Relaxed crystal structures

Ni2PtSe4 (R-3m), relaxed in r2SCAN:
{"group": "R-3m", "cell": {"a": 3.64, "c": 34.712}, "sites": [["Pt", "3a", 0, 0, 0], ["Ni", "6c", 0, 0, 0.1479], ["Se", "6c", 0, 0, 0.2944], ["Se", "6c", 0, 0, 0.4529]]}

Ni3Te4 (P-3m1), relaxed in r2SCAN:
{"group": "P-3m1", "cell": {"a": 3.923, "c": 10.874}, "sites": [["Ni", "1a", 0, 0, 0], ["Ni", "2c", 0, 0, 0.2494], ["Te", "2d", "1/3", "2/3", 0.1247], ["Te", "2d", "1/3", "2/3", 0.6338]]}

VNi4Pt6Au3 (P4/mmm), relaxed in r2SCAN:
{"group": "P4/mmm", "cell": {"a": 2.745, "c": 26.615}, "sites": [["V", "1a", 0, 0, 0], ["Pt", "2h", 0.5, 0.5, 0.0684], ["Ni", "2g", 0, 0, 0.1378], ["Pt", "2h", 0.5, 0.5, 0.2032], ["Ni", "2g", 0, 0, 0.2688], ["Pt", "2h", 0.5, 0.5, 0.3333], ["Au", "2g", 0, 0, 0.4149], ["Au", "1d", 0.5, 0.5, 0.5]]}

CoNi7Pt13Cu4Au3 (P4mm), relaxed in r2SCAN:
{"group": "P4mm", "cell": {"a": 2.744, "c": 51.314}, "sites": [["Au", "1a", 0, 0, 0], ["Au", "1b", 0.5, 0.5, 0.0442], ["Pt", "1a", 0, 0, 0.0866], ["Ni", "1b", 0.5, 0.5, 0.12], ["Pt", "1a", 0, 0, 0.1537], ["Cu", "1b", 0.5, 0.5, 0.189], ["Pt", "1a", 0, 0, 0.2243], ["Ni", "1b", 0.5, 0.5, 0.258], ["Pt", "1a", 0, 0, 0.2923], ["Ni", "1b", 0.5, 0.5, 0.3267], ["Pt", "1a", 0, 0, 0.3604], ["Cu", "1b", 0.5, 0.5, 0.3957], ["Pt", "1a", 0, 0, 0.4309], ["Ni", "1b", 0.5, 0.5, 0.4646], ["Pt", "1a", 0, 0, 0.4994], ["Co", "1b", 0.5, 0.5, 0.5348], ["Pt", "1a", 0, 0, 0.5691], ["Cu", "1b", 0.5, 0.5, 0.6045], ["Pt", "1a", 0, 0, 0.6396], ["Ni", "1b", 0.5, 0.5, 0.6732], ["Pt", "1a", 0, 0, 0.7076], ["Ni", "1b", 0.5, 0.5, 0.742], ["Pt", "1a", 0, 0, 0.7757], ["Cu", "1b", 0.5, 0.5, 0.811], ["Pt", "1a", 0, 0, 0.8463], ["Ni", "1b", 0.5, 0.5, 0.88], ["Pt", "1a", 0, 0, 0.9134], ["Au", "1b", 0.5, 0.5, 0.9558]]}

Ni11Pt20Cu4Au4Zn3 (Cmmm), relaxed in r2SCAN:
{"group": "Cmmm", "cell": {"a": 76.443, "b": 3.904, "c": 3.902}, "sites": [["Zn", "2a", 0, 0, 0], ["Ni", "2c", 0.5, 0, 0.5], ["Pt", "4h", 0.0235, 0, 0.5], ["Pt", "4g", 0.4765, 0, 0], ["Ni", "4g", 0.0463, 0, 0], ["Ni", "4h", 0.4537, 0, 0.5], ["Pt", "4h", 0.069, 0, 0.5], ["Pt", "4g", 0.4309, 0, 0], ["Zn", "4g", 0.0926, 0, 0], ["Ni", "4h", 0.4074, 0, 0.5], ["Pt", "4h", 0.1156, 0, 0.5], ["Pt", "4g", 0.3844, 0, 0], ["Cu", "4g", 0.139, 0, 0], ["Cu", "4h", 0.361, 0, 0.5], ["Pt", "4h", 0.1625, 0, 0.5], ["Pt", "4g", 0.3376, 0, 0], ["Ni", "4g", 0.1849, 0, 0], ["Ni", "4h", 0.315, 0, 0.5], ["Pt", "4h", 0.2071, 0, 0.5], ["Pt", "4g", 0.2929, 0, 0], ["Au", "4g", 0.2353, 0, 0], ["Au", "4h", 0.2647, 0, 0.5]]}

Ni11Pt20Cu4Au4Zn3 (C2/m), relaxed in r2SCAN:
{"group": "C2/m", "cell": {"a": 5.515, "b": 5.507, "c": 38.557, "beta": 92.06}, "sites": [["Zn", "2a", 0, 0, 0], ["Ni", "2b", 0, 0.5, 0], ["Pt", "8j", 0.2626, 0.251, 0.0466], ["Ni", "4i", 0.0227, 0, 0.092], ["Ni", "4i", 0.5227, 0, 0.092], ["Pt", "8j", 0.2825, 0.249, 0.1374], ["Zn", "4i", 0.0448, 0, 0.1841], ["Ni", "4i", 0.5451, 0, 0.1841], ["Pt", "8j", 0.3066, 0.25, 0.2299], ["Cu", "4i", 0.0686, 0, 0.2764], ["Cu", "4i", 0.5686, 0, 0.2764], ["Pt", "8j", 0.3303, 0.2501, 0.323], ["Ni", "4i", 0.0917, 0, 0.3675], ["Ni", "4i", 0.5918, 0, 0.3678], ["Pt", "8j", 0.3531, 0.2499, 0.4118], ["Au", "4i", 0.1169, 0, 0.468], ["Au", "4i", 0.6168, 0, 0.4679]]}
